Relaxed structures: P63/mmc Ti(0001) on Pm-3m YZn(100)

5 cells of Ti(0001) on 3 of YZn(100), with [1-100] along [011]; the film is strained by +2.9% and −1.0% in the plane and −0.7% along its normal. The learned potential PET-MAD placed the film on the substrate, for up to three pairs of terminations. DFT then relaxed up to 6 Å on each side of the interface, with the rest of the substrate held and the rest of the film rigid, and the same atoms of each slab alone.

The interface (Ti25Y12Zn12), relaxed in r2SCAN+rVV10:
49
Lattice="3.5529 3.5529 0 -7.1059 3.5529 0 0 0 38.4" pbc="T T F"
Y -3.556 3.548 7.682
Y -0.003 3.548 7.682
Y -3.556 7.101 7.682
Zn -1.778 1.776 9.313
Zn 1.775 1.776 9.313
Zn -1.778 5.329 9.313
Y -0.001 0 11.155
Y -3.554 3.553 11.155
Y 0 3.553 11.155
Zn -1.776 1.776 12.913
Zn 1.777 1.777 12.913
Zn -1.776 5.329 12.913
Y 0 0 14.689
Y -3.553 3.553 14.689
Y 0 3.553 14.689
Zn -1.832 1.727 16.485
Zn -1.806 5.286 16.492
Zn -5.239 5.415 16.479
Y -3.593 3.493 18.235
Y -0.076 3.48 18.22
Y -6.971 3.683 18.173
Zn -1.872 1.533 19.719
Zn -1.928 5.27 19.7
Zn 2.074 2.09 19.767
Ti -3.893 2.378 21.641
Ti -1.045 3.102 21.623
Ti -6.25 4.277 21.62
Ti -3.333 5.138 21.848
Ti 1.71 3.687 21.89
Ti -2.393 1.88 23.922
Ti 0.439 2.374 23.921
Ti -4.605 3.891 23.928
Ti -1.565 4.591 23.91
Ti -3.763 6.748 24.035
Ti -3.974 2.298 26.246
Ti -1.132 3.009 26.246
Ti 1.711 3.719 26.246
Ti -6.106 4.43 26.246
Ti -3.263 5.14 26.246
Ti -2.377 1.773 28.59
Ti 0.466 2.484 28.59
Ti -4.508 3.905 28.59
Ti -1.666 4.616 28.59
Ti -3.798 6.747 28.59
Ti -4 2.283 30.744
Ti -1.158 2.993 30.744
Ti 1.685 3.704 30.744
Ti -6.132 4.415 30.744
Ti -3.29 5.125 30.744

The strained slab of P63/mmc Ti(0001) alone (Ti25), relaxed in r2SCAN+rVV10:
25
Lattice="3.5529 3.5529 0 -7.1059 3.5529 0 0 0 22.4" pbc="T T F"
Ti -3.98 2.272 6.718
Ti -1.136 2.981 6.717
Ti 1.706 3.693 6.72
Ti -6.111 4.403 6.714
Ti -3.268 5.113 6.721
Ti -2.392 1.738 8.86
Ti 0.452 2.446 8.86
Ti -4.526 3.869 8.861
Ti -1.679 4.578 8.861
Ti -3.811 6.713 8.861
Ti -3.971 2.281 11.2
Ti -1.128 2.992 11.2
Ti 1.714 3.702 11.2
Ti -6.103 4.413 11.2
Ti -3.26 5.124 11.2
Ti -2.374 1.757 13.544
Ti 0.469 2.467 13.544
Ti -4.505 3.888 13.544
Ti -1.663 4.599 13.544
Ti -3.795 6.731 13.544
Ti -3.997 2.266 15.698
Ti -1.155 2.977 15.698
Ti 1.688 3.687 15.698
Ti -6.129 4.398 15.698
Ti -3.287 5.109 15.698

The interface (Ti25Y12Zn12), relaxed in r2SCAN+rVV10:
49
Lattice="3.5529 3.5529 0 -7.1059 3.5529 0 0 0 38.4" pbc="T T F"
Zn -1.776 1.773 7.24
Zn -5.328 5.325 7.24
Zn -1.776 5.325 7.24
Y -3.555 3.548 8.843
Y -0.002 3.548 8.843
Y -3.555 7.101 8.843
Zn -1.774 1.778 10.634
Zn -5.327 5.331 10.634
Zn -1.774 5.331 10.634
Y 0 0 12.398
Y -3.553 3.553 12.398
Y 0 3.553 12.398
Zn -1.776 1.776 14.175
Zn 1.777 1.777 14.175
Zn -1.776 5.329 14.175
Y 0.002 0.002 15.915
Y -3.551 3.555 15.917
Y 0.006 3.557 15.926
Zn -5.32 5.331 17.639
Zn -1.774 5.341 17.64
Zn -1.766 1.779 17.687
Y 0.005 0.048 19.468
Y -3.502 3.553 19.47
Y 0.019 3.568 19.471
Ti -1.966 1.591 21.914
Ti 0.813 2.058 22.11
Ti -1.496 4.376 22.113
Ti -4.237 3.513 22.33
Ti -3.605 6.429 22.331
Ti 0.265 3.812 24.262
Ti -0.544 0.983 24.383
Ti -2.572 3.009 24.378
Ti -4.827 5.158 24.431
Ti -1.95 5.835 24.431
Ti -2.107 1.448 26.682
Ti 0.735 2.158 26.682
Ti -4.239 3.579 26.682
Ti -1.396 4.29 26.682
Ti -3.528 6.422 26.682
Ti -0.51 0.923 29.026
Ti -2.642 3.055 29.026
Ti 0.201 3.765 29.026
Ti -4.773 5.187 29.026
Ti -1.931 5.897 29.026
Ti -2.133 1.433 31.18
Ti 0.709 2.143 31.18
Ti -4.265 3.564 31.18
Ti -1.423 4.275 31.18
Ti -3.554 6.407 31.18
